Relaxed crystal structures

BaTe3 (P-421m), relaxed in PBE0:
{"group": "P-42_1m", "cell": {"a": 7.997, "c": 4.473}, "sites": [["Ba", "2a", 0, 0, 0], ["Te", "2c", 0, 0.5, 0.138], ["Te", "4e", 0.2005, 0.7005, 0.4939]]}
